Relaxed structures from a DFT study of these cases:
- HfCl4 adsorbed on a full inhibitor layer of hexafluoroacetylacetone (enol) (bound by Hhfac → C5HO2F6* + ½ H2; 2.7 per nm²) on bare Cu(111)
- the reaction [C5HF6O2]* + HfCl4 → Cl* + [C5HF6O2]HfCl3* at a full inhibitor layer of hexafluoroacetylacetone (enol) (bound by Hhfac → C5HO2F6* + ½ H2; 2.7 per nm²) on bare Cu(111)
- the reaction HfCl4 → HfCl3* + Cl* at a full inhibitor layer of hexafluoroacetylacetone (enol) (bound by Hhfac → C5HO2F6* + ½ H2; 2.7 per nm²) on bare Cu(111)
- HfCl4 adsorbed on a full inhibitor layer of hexafluoroacetylacetone (enol) (bound by Hhfac → C5HO2F6* + ½ H2; 2.7 per nm²), less one molecule per cell, on bare Cu(111)
- the reaction HfCl4 → HfCl3* + Cl* at a full inhibitor layer of hexafluoroacetylacetone (enol) (bound by Hhfac → C5HO2F6* + ½ H2; 2.7 per nm²), less one molecule per cell, on bare Cu(111)

They can include metastable forms and reference structures, such as a clean host or a free molecule. Learned potentials proposed many of the starting structures, and made any amorphous part.

A slab (C20Cl4Cu108F24H4HfO8), relaxed in r2SCAN+rVV10 with the first 54 atoms held:
169
Lattice="13.0813 0 0 -6.5407 11.3288 0 0 0 30" pbc="T T F"
Cu 2.907 0 6
Cu 7.267 0 6
Cu 11.628 0 6
Cu 0.727 1.259 6
Cu 5.087 1.259 6
Cu 9.448 1.259 6
Cu -1.454 2.518 6
Cu 2.907 2.518 6
Cu 7.267 2.518 6
Cu 0.727 3.776 6
Cu 5.087 3.776 6
Cu 9.448 3.776 6
Cu -1.454 5.035 6
Cu 2.907 5.035 6
Cu 7.267 5.035 6
Cu -3.634 6.294 6
Cu 0.727 6.294 6
Cu 5.087 6.294 6
Cu -1.454 7.553 6
Cu 2.907 7.553 6
Cu 7.267 7.553 6
Cu -3.634 8.811 6
Cu 0.727 8.811 6
Cu 5.087 8.811 6
Cu -5.814 10.07 6
Cu -1.453 10.07 6
Cu 2.907 10.07 6
Cu 1.454 0 8.056
Cu 5.814 0 8.056
Cu 10.174 0 8.056
Cu -0.727 1.259 8.056
Cu 3.634 1.259 8.056
Cu 7.994 1.259 8.056
Cu 1.454 2.518 8.056
Cu 5.814 2.518 8.056
Cu 10.174 2.518 8.056
Cu -0.727 3.776 8.056
Cu 3.634 3.776 8.056
Cu 7.994 3.776 8.056
Cu -2.907 5.035 8.056
Cu 1.454 5.035 8.056
Cu 5.814 5.035 8.056
Cu -0.727 6.294 8.056
Cu 3.634 6.294 8.056
Cu 7.994 6.294 8.056
Cu -2.907 7.553 8.056
Cu 1.454 7.553 8.056
Cu 5.814 7.553 8.056
Cu -5.087 8.811 8.056
Cu -0.727 8.811 8.056
Cu 3.634 8.811 8.056
Cu -2.907 10.07 8.056
Cu 1.454 10.07 8.056
Cu 5.814 10.07 8.056
Cu 2.184 1.242 10.096
Cu 10.893 1.238 10.091
Cu 6.513 1.26 10.114
Cu 0.005 2.496 10.091
Cu 4.357 2.487 10.126
Cu 8.715 2.519 10.119
Cu 2.177 3.757 10.089
Cu 6.528 3.767 10.097
Cu 10.879 3.767 10.099
Cu -0.011 5.02 10.068
Cu 4.351 5.021 10.082
Cu 8.707 5.006 10.119
Cu -2.194 6.277 10.068
Cu 2.179 6.297 10.103
Cu 6.531 6.269 10.099
Cu 8.713 7.542 10.067
Cu 0.001 7.554 10.096
Cu 4.331 7.556 10.134
Cu -2.18 8.811 10.091
Cu 2.164 8.8 10.148
Cu 6.527 8.797 10.092
Cu -4.374 10.063 10.11
Cu -0.009 10.05 10.111
Cu 4.363 10.055 10.103
Cu 2.177 11.314 10.077
Cu 6.536 11.312 10.13
Cu -2.174 11.319 10.157
Cu 7.27 0.017 12.064
Cu 11.662 0.025 12.135
Cu 0.708 1.265 12.142
Cu 9.427 1.276 12.098
Cu -1.439 2.518 12.083
Cu 7.263 2.501 12.123
Cu 2.898 2.552 12.123
Cu 0.706 3.792 12.095
Cu 5.05 3.79 12.112
Cu -1.447 5.036 12.106
Cu 2.887 5.023 12.117
Cu -3.631 6.294 12.095
Cu 0.698 6.253 12.086
Cu 5.062 6.274 12.102
Cu -1.481 7.493 12.072
Cu 7.292 7.501 12.087
Cu -3.643 8.767 12.102
Cu 5.077 8.755 12.14
Cu 7.289 10.029 12.147
Cu 2.887 10.058 12.099
Cu -3.636 11.262 12.146
Cu 9.466 3.782 12.21
Cu 7.258 5.035 12.152
Cu 2.881 7.508 12.25
Cu 0.712 8.78 12.186
Cu -1.485 10.033 12.175
Cu 5.077 1.265 12.251
O 2.145 1.269 13.734
O 3.792 11.015 13.739
O 6.917 4.078 13.946
O 6.078 9.305 13.886
O -0.426 9.438 13.898
O 9.835 3.712 14.176
O 2.11 8.088 14.164
O 5.093 1.231 14.272
F 0.524 3.297 14.897
F 5.425 6.303 14.885
C 2.191 1.658 14.958
C 7.163 4.715 15.019
F 2.608 5.519 15.005
C -0.629 8.822 14.986
C 3.739 10.689 14.974
F 1.456 11.252 14.967
F -2.76 7.842 15.091
C 5.823 9.433 15.118
F -2.683 10.008 15.134
F -0.135 1.257 15.22
C 9.599 4.418 15.185
C 1.496 7.599 15.152
F -1.271 5.239 15.253
C 4.619 1.479 15.395
C 0.846 2.132 15.501
C -2.052 8.904 15.547
C 8.383 4.936 15.636
C 0.245 7.969 15.647
F 7.661 8.009 15.585
C 5.913 5.31 15.672
C 4.663 9.951 15.689
C 2.569 11.324 15.715
C 3.289 1.742 15.776
F 4.955 4.377 15.777
F 9.377 1.294 15.932
C 2.219 6.458 15.886
C -2.233 4.715 16.026
C 6.964 9.047 16.062
F 6.776 2.072 16.204
F -5.265 10.088 16.174
C 5.647 1.447 16.547
H 8.388 5.513 16.547
F 3.317 6.926 16.504
H -0.111 7.487 16.544
F -1.749 3.563 16.552
F 5.949 0.163 16.829
H 3.119 2.037 16.799
F 0.851 2.345 16.816
F 1.464 5.852 16.809
H 4.525 9.854 16.755
F 6.122 5.824 16.883
F -2.091 8.869 16.881
F 2.316 10.748 16.893
F -2.443 5.562 17.039
F 6.539 8.737 17.29
F 5.199 2.009 17.677
Cl 11.703 0.711 18.516
Cl 8.856 3.229 18.778
Hf 10.914 2.588 19.599
Cl -0.606 4.281 19.558
Cl 10.604 2.009 21.8

A slab (C20Cl4Cu108F24H4HfO8), relaxed in r2SCAN+rVV10 with the first 54 atoms held:
169
Lattice="13.0813 0 0 -6.5407 11.3288 0 0 0 30" pbc="T T F"
Cu 2.907 0 6
Cu 7.267 0 6
Cu 11.628 0 6
Cu 0.727 1.259 6
Cu 5.087 1.259 6
Cu 9.448 1.259 6
Cu -1.454 2.518 6
Cu 2.907 2.518 6
Cu 7.267 2.518 6
Cu 0.727 3.776 6
Cu 5.087 3.776 6
Cu 9.448 3.776 6
Cu -1.454 5.035 6
Cu 2.907 5.035 6
Cu 7.267 5.035 6
Cu -3.634 6.294 6
Cu 0.727 6.294 6
Cu 5.087 6.294 6
Cu -1.454 7.553 6
Cu 2.907 7.553 6
Cu 7.267 7.553 6
Cu -3.634 8.811 6
Cu 0.727 8.811 6
Cu 5.087 8.811 6
Cu -5.814 10.07 6
Cu -1.453 10.07 6
Cu 2.907 10.07 6
Cu 1.454 0 8.056
Cu 5.814 0 8.056
Cu 10.174 0 8.056
Cu -0.727 1.259 8.056
Cu 3.634 1.259 8.056
Cu 7.994 1.259 8.056
Cu 1.454 2.518 8.056
Cu 5.814 2.518 8.056
Cu 10.174 2.518 8.056
Cu -0.727 3.776 8.056
Cu 3.634 3.776 8.056
Cu 7.994 3.776 8.056
Cu -2.907 5.035 8.056
Cu 1.454 5.035 8.056
Cu 5.814 5.035 8.056
Cu -0.727 6.294 8.056
Cu 3.634 6.294 8.056
Cu 7.994 6.294 8.056
Cu -2.907 7.553 8.056
Cu 1.454 7.553 8.056
Cu 5.814 7.553 8.056
Cu -5.087 8.811 8.056
Cu -0.727 8.811 8.056
Cu 3.634 8.811 8.056
Cu -2.907 10.07 8.056
Cu 1.454 10.07 8.056
Cu 5.814 10.07 8.056
Cu 2.184 1.242 10.095
Cu 10.89 1.238 10.092
Cu 6.512 1.26 10.116
Cu 0.005 2.495 10.09
Cu 4.357 2.487 10.128
Cu 8.715 2.517 10.124
Cu 2.176 3.756 10.088
Cu 6.528 3.766 10.097
Cu 10.877 3.768 10.098
Cu -0.012 5.019 10.068
Cu 4.351 5.02 10.083
Cu 8.707 5.005 10.117
Cu -2.194 6.278 10.068
Cu 2.179 6.295 10.101
Cu 6.531 6.268 10.097
Cu 8.712 7.542 10.066
Cu 0.001 7.555 10.098
Cu 4.332 7.556 10.132
Cu -2.18 8.811 10.09
Cu 2.163 8.799 10.147
Cu 6.527 8.797 10.091
Cu -0.009 10.048 10.116
Cu -4.374 10.063 10.109
Cu 4.363 10.055 10.101
Cu 2.176 11.315 10.078
Cu 6.535 11.313 10.129
Cu -2.174 11.318 10.158
Cu 7.268 0.016 12.065
Cu 11.663 0.025 12.132
Cu 0.705 1.266 12.142
Cu 9.426 1.276 12.108
Cu -1.441 2.52 12.078
Cu 7.26 2.5 12.127
Cu 2.897 2.55 12.122
Cu 0.706 3.791 12.094
Cu 5.049 3.791 12.116
Cu -1.448 5.037 12.105
Cu 2.887 5.022 12.116
Cu 7.258 5.035 12.146
Cu -3.632 6.294 12.092
Cu 0.698 6.252 12.085
Cu 5.062 6.277 12.101
Cu -1.481 7.494 12.073
Cu 7.289 7.501 12.085
Cu -3.646 8.767 12.1
Cu 5.076 8.757 12.141
Cu 7.289 10.027 12.146
Cu 2.89 10.057 12.095
Cu -3.639 11.264 12.145
Cu 9.463 3.782 12.212
Cu 2.885 7.506 12.238
Cu 0.716 8.78 12.2
Cu -1.487 10.032 12.177
Cu 5.073 1.265 12.254
O 2.116 1.269 13.736
O 3.772 11.057 13.729
O 6.91 4.068 13.937
O 6.053 9.321 13.894
O -0.483 9.463 13.911
O 2.031 8.113 14.134
O 9.838 3.756 14.177
O 5.058 1.225 14.275
F 0.486 3.3 14.886
F 5.405 6.297 14.869
C 2.158 1.663 14.959
C 7.141 4.707 15.013
F 2.57 5.562 15.009
C -0.688 8.839 14.993
C 3.708 10.725 14.964
F 1.423 11.278 14.951
C 1.443 7.635 15.145
F -2.805 7.827 15.08
C 5.782 9.448 15.122
F -2.761 9.993 15.135
F -0.167 1.261 15.228
C 9.579 4.44 15.194
F -1.288 5.256 15.306
C 4.584 1.474 15.398
C 0.813 2.141 15.5
C -2.117 8.897 15.546
C 8.353 4.939 15.639
F 7.618 8.025 15.603
C 9.077 0.038 15.697
F 4.919 4.365 15.735
C 5.881 5.295 15.653
C 0.197 7.997 15.654
C 4.617 9.973 15.681
C 3.255 1.745 15.779
F 9.34 1.342 15.893
C 2.195 6.515 15.881
C -2.266 4.734 16.058
C 6.906 9.05 16.083
F 6.739 2.068 16.212
F -5.332 10.094 16.234
F 3.304 7.003 16.463
C 5.611 1.439 16.55
F -1.794 3.579 16.59
H 8.344 5.509 16.554
H -0.148 7.514 16.556
H 4.467 9.873 16.745
F 5.916 0.154 16.826
H 3.087 2.042 16.801
F 0.821 2.366 16.812
F 1.467 5.921 16.834
F 6.073 5.798 16.872
F -2.164 8.854 16.878
F 2.286 10.807 16.884
F -2.495 5.578 17.069
F 6.453 8.716 17.295
F 5.161 1.994 17.683
Cl 11.665 0.737 18.494
Cl 8.81 3.241 18.787
Hf 10.88 2.61 19.587
Cl -0.644 4.309 19.564
Cl 10.584 2.016 21.784

A slab (C20Cu108F24H4O8), relaxed in r2SCAN+rVV10 with the first 54 atoms held:
164
Lattice="13.0813 0 0 -6.5407 11.3288 0 0 0 25" pbc="T T F"
Cu 2.907 0 6
Cu 7.267 0 6
Cu 11.628 0 6
Cu 0.727 1.259 6
Cu 5.087 1.259 6
Cu 9.448 1.259 6
Cu -1.454 2.518 6
Cu 2.907 2.518 6
Cu 7.267 2.518 6
Cu 0.727 3.776 6
Cu 5.087 3.776 6
Cu 9.448 3.776 6
Cu -1.454 5.035 6
Cu 2.907 5.035 6
Cu 7.267 5.035 6
Cu -3.634 6.294 6
Cu 0.727 6.294 6
Cu 5.087 6.294 6
Cu -1.454 7.553 6
Cu 2.907 7.553 6
Cu 7.267 7.553 6
Cu -3.634 8.811 6
Cu 0.727 8.811 6
Cu 5.087 8.811 6
Cu -5.814 10.07 6
Cu -1.453 10.07 6
Cu 2.907 10.07 6
Cu 1.454 0 8.056
Cu 5.814 0 8.056
Cu 10.174 0 8.056
Cu -0.727 1.259 8.056
Cu 3.634 1.259 8.056
Cu 7.994 1.259 8.056
Cu 1.454 2.518 8.056
Cu 5.814 2.518 8.056
Cu 10.174 2.518 8.056
Cu -0.727 3.776 8.056
Cu 3.634 3.776 8.056
Cu 7.994 3.776 8.056
Cu -2.907 5.035 8.056
Cu 1.454 5.035 8.056
Cu 5.814 5.035 8.056
Cu -0.727 6.294 8.056
Cu 3.634 6.294 8.056
Cu 7.994 6.294 8.056
Cu -2.907 7.553 8.056
Cu 1.454 7.553 8.056
Cu 5.814 7.553 8.056
Cu -5.087 8.811 8.056
Cu -0.727 8.811 8.056
Cu 3.634 8.811 8.056
Cu -2.907 10.07 8.056
Cu 1.454 10.07 8.056
Cu 5.814 10.07 8.056
Cu 2.184 1.242 10.095
Cu 10.889 1.238 10.091
Cu 6.513 1.26 10.122
Cu 0.004 2.496 10.09
Cu 4.356 2.485 10.128
Cu 8.714 2.518 10.128
Cu 2.176 3.756 10.089
Cu 6.529 3.765 10.099
Cu 10.878 3.768 10.1
Cu -0.013 5.019 10.07
Cu 4.351 5.02 10.082
Cu 8.707 5.004 10.117
Cu -2.195 6.276 10.07
Cu 2.178 6.294 10.101
Cu 6.531 6.269 10.1
Cu 8.71 7.541 10.068
Cu 0.001 7.554 10.101
Cu 4.333 7.556 10.135
Cu -2.181 8.809 10.091
Cu 2.162 8.8 10.145
Cu 6.524 8.794 10.091
Cu -0.009 10.046 10.12
Cu -4.369 10.063 10.101
Cu 4.362 10.052 10.105
Cu 2.175 11.315 10.079
Cu 6.533 11.315 10.122
Cu -2.173 11.317 10.16
Cu 7.267 0.014 12.07
Cu 11.669 0.015 12.131
Cu 0.703 1.265 12.138
Cu 9.429 1.276 12.109
Cu -1.439 2.516 12.078
Cu 7.262 2.498 12.14
Cu 2.895 2.552 12.125
Cu 0.706 3.79 12.097
Cu 5.048 3.787 12.111
Cu -1.446 5.036 12.112
Cu 2.886 5.02 12.118
Cu 7.254 5.042 12.148
Cu 0.698 6.249 12.088
Cu -3.635 6.296 12.093
Cu 5.061 6.271 12.104
Cu -1.481 7.493 12.074
Cu 7.288 7.507 12.094
Cu -3.651 8.768 12.1
Cu 7.284 10.029 12.119
Cu 2.885 10.056 12.096
Cu -3.642 11.261 12.144
Cu 9.465 3.783 12.212
Cu 2.889 7.502 12.229
Cu 0.713 8.778 12.208
Cu 5.079 8.759 12.157
Cu -1.491 10.028 12.178
Cu 5.071 1.263 12.26
O 2.109 1.245 13.726
O 3.779 11.048 13.72
O 6.981 4.006 13.925
O -0.547 9.491 13.936
O 5.982 9.197 13.961
O 1.968 8.162 14.089
O 9.922 3.832 14.162
O 5.028 1.205 14.289
F 5.463 6.23 14.886
C 2.125 1.583 14.966
F 0.508 3.268 15.029
C 7.182 4.625 15.019
F 2.587 5.643 15.022
C -0.74 8.845 15.003
C 3.714 10.778 14.972
F 1.409 11.22 14.976
F -0.22 1.226 15.078
C 1.421 7.695 15.131
F -2.827 7.767 15.083
C 9.631 4.45 15.212
C 5.732 9.413 15.174
F -2.851 9.932 15.154
C 4.546 1.411 15.417
F -1.245 5.284 15.379
C 0.769 2.032 15.504
F 4.926 4.268 15.641
C 5.9 5.19 15.639
C -2.171 8.853 15.556
C 9.082 0.135 15.66
F 9.282 1.462 15.663
C 8.378 4.87 15.671
C 0.175 8.025 15.657
F 7.593 8.018 15.669
C 4.607 10.042 15.72
C 3.212 1.646 15.801
C 2.233 6.623 15.872
C -2.234 4.74 16.107
C 6.837 9.002 16.158
F 6.698 1.992 16.257
F 3.359 7.158 16.375
F -5.439 10.063 16.385
C 5.566 1.356 16.574
F -1.774 3.596 16.639
H 8.339 5.411 16.603
H -0.144 7.535 16.564
F 5.87 0.068 16.831
H 3.029 1.896 16.833
F 0.716 2.08 16.834
H 4.468 10.006 16.79
F 6.049 5.634 16.887
F 1.568 6.057 16.884
F -2.215 8.8 16.889
F 2.357 11.064 16.921
F -2.498 5.58 17.118
F 6.346 8.607 17.339
F 5.107 1.893 17.712

A slab (C20Cu108F24H4O8), relaxed in r2SCAN+rVV10 with the first 54 atoms held:
164
Lattice="13.0813 0 0 -6.5407 11.3288 0 0 0 25" pbc="T T F"
Cu 2.907 0 6
Cu 7.267 0 6
Cu 11.628 0 6
Cu 0.727 1.259 6
Cu 5.087 1.259 6
Cu 9.448 1.259 6
Cu -1.454 2.518 6
Cu 2.907 2.518 6
Cu 7.267 2.518 6
Cu 0.727 3.776 6
Cu 5.087 3.776 6
Cu 9.448 3.776 6
Cu -1.454 5.035 6
Cu 2.907 5.035 6
Cu 7.267 5.035 6
Cu -3.634 6.294 6
Cu 0.727 6.294 6
Cu 5.087 6.294 6
Cu -1.454 7.553 6
Cu 2.907 7.553 6
Cu 7.267 7.553 6
Cu -3.634 8.811 6
Cu 0.727 8.811 6
Cu 5.087 8.811 6
Cu -5.814 10.07 6
Cu -1.453 10.07 6
Cu 2.907 10.07 6
Cu 1.454 0 8.056
Cu 5.814 0 8.056
Cu 10.174 0 8.056
Cu -0.727 1.259 8.056
Cu 3.634 1.259 8.056
Cu 7.994 1.259 8.056
Cu 1.454 2.518 8.056
Cu 5.814 2.518 8.056
Cu 10.174 2.518 8.056
Cu -0.727 3.776 8.056
Cu 3.634 3.776 8.056
Cu 7.994 3.776 8.056
Cu -2.907 5.035 8.056
Cu 1.454 5.035 8.056
Cu 5.814 5.035 8.056
Cu -0.727 6.294 8.056
Cu 3.634 6.294 8.056
Cu 7.994 6.294 8.056
Cu -2.907 7.553 8.056
Cu 1.454 7.553 8.056
Cu 5.814 7.553 8.056
Cu -5.087 8.811 8.056
Cu -0.727 8.811 8.056
Cu 3.634 8.811 8.056
Cu -2.907 10.07 8.056
Cu 1.454 10.07 8.056
Cu 5.814 10.07 8.056
Cu 8.72 0 10.099
Cu 13.073 0 10.099
Cu 10.886 1.24 10.128
Cu 2.168 1.253 10.113
Cu 6.531 1.263 10.117
Cu -0.007 2.495 10.097
Cu 4.35 2.503 10.088
Cu 8.704 2.481 10.138
Cu 2.182 3.758 10.089
Cu 6.536 3.754 10.122
Cu 10.893 3.758 10.067
Cu -0.002 5.031 10.088
Cu 4.365 5.035 10.121
Cu 8.703 5.018 10.086
Cu -2.196 6.289 10.108
Cu 2.16 6.291 10.089
Cu 6.518 6.278 10.126
Cu -0.013 7.543 10.094
Cu 4.364 7.525 10.107
Cu 8.705 7.526 10.091
Cu -2.175 8.811 10.118
Cu 2.163 8.803 10.079
Cu 6.535 8.791 10.093
Cu -4.37 10.059 10.068
Cu -0.023 10.05 10.12
Cu 4.369 10.073 10.095
Cu -2.172 11.308 10.123
Cu 5.09 1.214 12.123
Cu -1.45 2.538 12.099
Cu 2.864 2.508 12.138
Cu 0.713 3.764 12.119
Cu 5.056 3.802 12.105
Cu 9.481 3.751 12.075
Cu -1.455 4.996 12.095
Cu 2.859 5.036 12.086
Cu 7.245 4.982 12.105
Cu -3.611 6.266 12.128
Cu 0.721 6.258 12.131
Cu -1.511 7.533 12.123
Cu 2.907 7.544 12.089
Cu 7.233 7.588 12.128
Cu -3.656 8.809 12.085
Cu 0.758 8.825 12.122
Cu 5.077 8.805 12.112
Cu 2.916 10.028 12.078
Cu 7.275 10.037 12.095
Cu -3.665 11.301 12.084
Cu 0.73 11.306 12.095
Cu 9.452 1.208 12.226
Cu 0.732 1.254 12.17
Cu 7.269 2.485 12.213
Cu 5.097 11.299 12.159
Cu 5.057 6.301 12.273
Cu -1.472 10.062 12.262
O 4.424 2.573 13.705
O 8.004 6.194 13.684
O -0.117 7.599 13.693
O 12.637 0.477 13.964
O 9.832 1.035 14.199
O 7.283 2.929 14.185
O 5.066 6.17 14.332
O -1.557 10.126 14.312
F 1.902 6.369 14.912
C 8.01 6.4 14.95
F 2.134 9.509 14.905
C 4.425 2.708 14.981
F -2.724 6.015 14.985
C -0.064 7.609 14.978
F -4.986 10.431 14.992
F 7.573 0.036 15.108
C 9.958 0.14 15.063
F 2.253 1.774 15.057
F -3.458 8.053 15.107
C 5.852 11.21 15.057
F 2.434 3.913 15.186
C 6.846 2.977 15.35
F 0.057 5.278 15.273
C 5.583 6.4 15.443
C -1.316 9.682 15.445
C 0.711 6.425 15.534
C -3.7 6.777 15.497
C 2.143 10.729 15.502
C 3.012 2.759 15.562
C 4.605 10.982 15.621
C 5.516 2.874 15.804
C 6.94 6.465 15.807
C -0.599 8.531 15.835
C -6.023 10.631 15.814
F 9.007 3.771 15.948
F 3.873 0.141 16.243
F 3.802 7.727 16.255
C 7.926 3.163 16.443
F 6.762 9.444 16.382
H 4.538 10.323 16.475
C 4.581 6.685 16.585
C -1.867 10.489 16.642
F 0.91 0.122 16.798
F 3.796 5.622 16.801
F 0.926 6.488 16.848
F -3.61 6.73 16.824
H 7.162 6.668 16.842
F 2.074 10.523 16.819
F 8.315 1.97 16.928
F 2.972 2.69 16.892
H 5.335 2.959 16.866
H -0.469 8.363 16.895
F -0.859 11.034 17.349
F 7.481 3.886 17.484
F -2.563 9.699 17.476
F 5.175 6.986 17.75

A slab (C20Cl4Cu108F24H4HfO8), relaxed in r2SCAN+rVV10 with the first 54 atoms held:
169
Lattice="13.0813 0 0 -6.5407 11.3288 0 0 0 30" pbc="T T F"
Cu 2.907 0 6
Cu 7.267 0 6
Cu 11.628 0 6
Cu 0.727 1.259 6
Cu 5.087 1.259 6
Cu 9.448 1.259 6
Cu -1.454 2.518 6
Cu 2.907 2.518 6
Cu 7.267 2.518 6
Cu 0.727 3.776 6
Cu 5.087 3.776 6
Cu 9.448 3.776 6
Cu -1.454 5.035 6
Cu 2.907 5.035 6
Cu 7.267 5.035 6
Cu -3.634 6.294 6
Cu 0.727 6.294 6
Cu 5.087 6.294 6
Cu -1.454 7.553 6
Cu 2.907 7.553 6
Cu 7.267 7.553 6
Cu -3.634 8.811 6
Cu 0.727 8.811 6
Cu 5.087 8.811 6
Cu -5.814 10.07 6
Cu -1.453 10.07 6
Cu 2.907 10.07 6
Cu 1.454 0 8.056
Cu 5.814 0 8.056
Cu 10.174 0 8.056
Cu -0.727 1.259 8.056
Cu 3.634 1.259 8.056
Cu 7.994 1.259 8.056
Cu 1.454 2.518 8.056
Cu 5.814 2.518 8.056
Cu 10.174 2.518 8.056
Cu -0.727 3.776 8.056
Cu 3.634 3.776 8.056
Cu 7.994 3.776 8.056
Cu -2.907 5.035 8.056
Cu 1.454 5.035 8.056
Cu 5.814 5.035 8.056
Cu -0.727 6.294 8.056
Cu 3.634 6.294 8.056
Cu 7.994 6.294 8.056
Cu -2.907 7.553 8.056
Cu 1.454 7.553 8.056
Cu 5.814 7.553 8.056
Cu -5.087 8.811 8.056
Cu -0.727 8.811 8.056
Cu 3.634 8.811 8.056
Cu -2.907 10.07 8.056
Cu 1.454 10.07 8.056
Cu 5.814 10.07 8.056
Cu 2.176 1.259 10.091
Cu 6.535 1.262 10.125
Cu 10.9 1.257 10.108
Cu -0.014 2.516 10.1
Cu 4.355 2.507 10.085
Cu 8.693 2.492 10.11
Cu 2.164 3.756 10.119
Cu 6.541 3.755 10.137
Cu 10.905 3.76 10.089
Cu -0.006 5.025 10.107
Cu 4.371 5.031 10.119
Cu 8.712 5.023 10.089
Cu -2.181 6.274 10.14
Cu 2.166 6.289 10.085
Cu 6.527 6.275 10.13
Cu -0.011 7.544 10.094
Cu 4.368 7.517 10.114
Cu 8.711 7.53 10.087
Cu -2.173 8.812 10.12
Cu 2.161 8.798 10.094
Cu 6.533 8.79 10.087
Cu -4.37 10.058 10.067
Cu -0.027 10.05 10.129
Cu 4.351 10.051 10.072
Cu -2.175 11.312 10.124
Cu 2.171 11.308 10.074
Cu 6.524 11.321 10.074
Cu 0.712 1.208 12.091
Cu 5.101 1.224 12.12
Cu 9.441 1.201 12.112
Cu 2.87 2.483 12.132
Cu 9.447 3.727 12.059
Cu 5.075 3.803 12.113
Cu 2.882 5.048 12.087
Cu 7.255 4.991 12.126
Cu -3.609 6.281 12.125
Cu 0.745 6.289 12.111
Cu -1.497 7.552 12.141
Cu 2.921 7.551 12.1
Cu 7.241 7.598 12.114
Cu -3.661 8.822 12.077
Cu 0.763 8.836 12.138
Cu 5.073 8.812 12.11
Cu 2.918 10.052 12.113
Cu 7.243 10.063 12.096
Cu -3.679 11.306 12.082
Cu 0.748 11.313 12.107
Cu 5.076 11.28 12.124
Cu 11.585 2.416 12.169
Cu 0.749 3.759 12.17
Cu -1.467 5.015 12.156
Cu 7.28 2.485 12.264
Cu 5.077 6.304 12.291
Cu -1.473 10.081 12.268
O 4.352 2.587 13.692
O 8.125 6.139 13.707
O -0.12 7.752 13.741
Cl -0.76 3.6 13.991
O 7.257 2.831 14.287
O -1.706 10.338 14.295
O 5.215 6.147 14.372
F 2.11 6.813 14.859
F 6.968 9.013 14.93
H 4.824 9.838 14.891
F -4.809 10.734 14.924
C 4.326 2.807 14.959
F 2.393 4.116 15.026
C 8.161 6.298 14.978
C 0.06 7.956 14.997
F 2.106 1.982 15.09
F -2.585 5.86 15.056
F -3.256 7.923 15.053
F 2.516 9.597 15.089
F 8.295 0.291 15.166
C 6.756 2.943 15.421
C -1.355 9.958 15.427
C 2.911 2.97 15.511
C 5.744 6.268 15.494
C -3.543 6.676 15.514
C 1.019 6.96 15.638
C 4.953 10.62 15.623
F 0.423 5.769 15.738
C -5.682 10.054 15.669
C 5.398 2.959 15.804
C -0.511 8.9 15.809
C 7.105 6.298 15.852
C 2.457 10.703 15.851
C 6.223 10.927 16.116
F 8.982 3.342 16.18
C 3.853 11.207 16.206
F 3.741 0.321 16.309
F 4.24 7.763 16.516
C 7.75 3.041 16.608
C -1.864 10.766 16.643
F 3.769 5.648 16.681
C 4.767 6.529 16.665
F -5.046 9.567 16.734
F 2.869 3.011 16.838
F -3.466 6.706 16.84
H 5.183 3.099 16.853
H 7.337 6.439 16.895
F 1.427 7.326 16.855
H -0.271 8.837 16.86
O -0.047 0.478 16.969
F 1.799 10.409 16.97
O 10.409 0.773 17.112
F 5.697 0.109 17.208
F 7.795 1.873 17.26
F 7.379 3.97 17.505
F -2.375 9.951 17.577
Cl -0.097 3.563 17.687
F 5.357 6.492 17.867
Hf 11.821 1.679 18.332
Cl 10.072 2.686 19.505
Cl -0.268 0.474 20.044
